Relaxed structures from a DFT study of gaseous Ga(dmae); name: (2-dimethylaminoethoxo)gallium

They can include metastable forms and fragments. An ion may have rearranged or come apart. Learned potentials proposed many of the starting structures.

The neutral form of Ga(dmae) (4 C, 1 Ga, 10 H, 1 N and 1 O atoms, singlet), relaxed in ωB97X-D3(BJ):
17
pbc="F F F"
Ga -0.78 2.105 0.936
O -1.535 1.73 -0.725
C -1.218 0.578 -1.446
C 0.159 0.048 -1.041
N 0.29 0.05 0.421
C -0.538 -0.971 1.062
C 1.679 -0.037 0.862
H -1.201 0.783 -2.534
H -1.986 -0.209 -1.296
H 0.348 -0.959 -1.462
H 0.93 0.73 -1.435
H -0.23 -1.993 0.769
H -0.454 -0.876 2.154
H -1.592 -0.828 0.786
H 2.145 -0.998 0.572
H 2.26 0.785 0.419
H 1.724 0.06 1.957

The cation of Ga(dmae) (4 C, 1 Ga, 10 H, 1 N and 1 O atoms, charge +1, doublet), relaxed in ωB97X-D3(BJ):
17
pbc="F F F"
Ga -0.673 1.894 0.813
O -1.517 1.817 -0.758
C -1.222 0.617 -1.471
C 0.135 0.047 -1.039
N 0.264 0.079 0.451
C -0.544 -0.993 1.092
C 1.68 -0.006 0.884
H -1.18 0.848 -2.546
H -2.035 -0.112 -1.316
H 0.276 -0.985 -1.399
H 0.944 0.673 -1.444
H -0.164 -1.979 0.783
H -0.471 -0.905 2.185
H -1.597 -0.907 0.789
H 2.115 -0.963 0.553
H 2.255 0.82 0.443
H 1.734 0.055 1.979
